Relaxed structures: Zn0.75Cd0.25S0.8125Te0.1875/Zn0.625Cd0.375S0.4375Se0.375Te0.1875 on GaAs(001)

Each layer is strained to the substrate's lattice, and an alloy is one quasirandom cell.

Bulk Zn0.625Cd0.375S0.4375Se0.375Te0.1875, strained in its (001) plane (6 Cd, 7 S, 6 Se, 3 Te and 10 Zn atoms), relaxed in r2SCAN+rVV10:
32
Lattice="7.9917 0 0 0 7.9917 0 0 0 11.8714" pbc="T T T"
Zn 7.945 0.204 0.748
Zn 4.033 0.151 0.794
Zn 0.02 3.795 0.815
Zn 3.97 3.845 0.857
S 6.006 3.877 2.048
S 6.005 0.122 2.05
S 1.976 3.78 2.145
Se 1.974 0.192 2.163
Cd 6.006 5.995 3.411
Cd 1.992 5.921 3.478
Zn 1.97 2.066 3.748
Cd 6.066 2.002 3.762
S 3.891 2.029 5.029
Se 4.021 5.965 5.126
S 0.139 2.024 5.253
Te 7.97 5.979 5.368
Cd 3.927 0.094 6.637
Zn 0.05 0.207 6.721
Cd 4.01 3.893 6.722
Zn 7.977 3.793 6.784
Se 6.071 0.204 8.147
S 6.097 3.767 8.151
Se 1.905 0.08 8.305
Se 1.909 3.926 8.296
Cd 6.026 5.927 9.424
Zn 1.95 5.996 9.583
Zn 1.918 2.009 9.832
Zn 6.077 2.058 9.752
Se 4.017 2.021 11.108
S 7.97 2.021 11.157
Te 3.94 5.979 11.234
Te 0.041 5.979 11.296

A superlattice of the two layers (15 Cd, 32 S, 8 Se, 8 Te and 33 Zn atoms), relaxed in r2SCAN:
96
Lattice="7.9917 0 0 0 7.9917 0 0 0 34.5404" pbc="T T T"
Cd 4.143 3.994 0.578
Zn 3.967 0.049 0.708
Zn 7.884 3.851 0.729
Zn 0.025 0.12 0.79
S 5.972 7.943 2.008
S 2.018 0.032 2.095
Te 1.966 3.973 2.247
S 6.087 4.08 2.198
Zn 6.021 6.077 3.476
Zn 2.018 1.794 3.63
Cd 5.983 1.949 3.577
Zn 2.004 6.199 3.571
S 0.011 6.097 4.839
S 4.005 6.089 4.831
S 0.12 1.906 4.965
S 3.883 1.904 4.995
Zn 0.09 4.027 6.014
Zn 3.904 4.034 6.023
Zn 0.034 7.965 6.308
Zn 3.954 7.953 6.342
Te 5.996 3.988 7.522
S 6.003 7.979 7.474
S 1.969 7.976 7.716
Te 1.993 4.007 7.781
Zn 1.968 1.804 9.233
Cd 6.026 1.813 9.209
Zn 1.969 6.182 9.224
Cd 6.03 6.155 9.207
S 3.888 6.2 10.547
S 3.896 1.779 10.586
S 0.092 1.915 10.698
S 0.11 6.077 10.659
Cd 4.074 4.005 11.776
Zn 7.958 4.022 11.843
Zn 0.037 7.963 12.075
Zn 3.932 7.957 12.076
S 6.108 4.144 13.274
S 5.981 7.869 13.279
Te 1.943 3.983 13.485
S 1.991 7.962 13.45
Cd 6.004 2.02 14.648
Zn 6.017 6.01 14.74
Zn 1.984 1.811 14.881
Zn 2.007 6.131 14.917
S 3.94 1.969 16.138
S 4.04 6.006 16.13
S 7.967 6.01 16.134
S 0.049 1.95 16.163
Zn 4.043 0.011 17.418
Zn 0.027 3.969 17.388
Zn 3.965 3.964 17.406
Zn 7.928 7.979 17.427
S 6.001 3.94 18.615
S 5.989 0.046 18.703
S 1.985 3.872 18.728
Se 1.985 0.108 18.792
Cd 5.993 5.962 20.11
Cd 2.014 5.91 20.209
Cd 6.055 2.023 20.304
Zn 1.97 2.076 20.289
S 3.885 2.036 21.613
S 0.129 2.041 21.834
Se 4.034 5.96 21.844
Te 7.963 5.988 22.047
Cd 3.926 0.134 23.285
Zn 0.04 0.247 23.353
Cd 4.006 3.85 23.381
Zn 7.976 3.781 23.421
Se 6.073 0.22 24.809
S 6.101 3.773 24.81
Se 1.899 3.926 24.949
Se 1.894 0.097 24.957
Cd 6.03 5.936 26.098
Zn 1.945 6.005 26.243
Zn 6.084 2.073 26.422
Zn 1.911 2.022 26.5
Se 4.013 2.045 27.769
S 7.973 2.045 27.844
Te 3.931 5.977 27.911
Te 0.048 5.963 27.989
Zn 4.018 0.175 29.318
Zn 7.957 0.209 29.283
Zn 0.025 3.79 29.432
Zn 3.965 3.84 29.429
S 5.997 0.147 30.551
Se 1.978 0.226 30.716
S 5.984 3.862 30.651
S 2 3.747 30.775
Cd 5.975 6.039 31.923
Cd 2.034 5.945 32.008
Cd 6.012 1.942 32.342
Zn 1.975 2.018 32.422
Se 4.029 6.152 33.689
S 3.906 1.877 33.754
Te 7.967 5.993 33.824
S 0.067 1.98 33.868
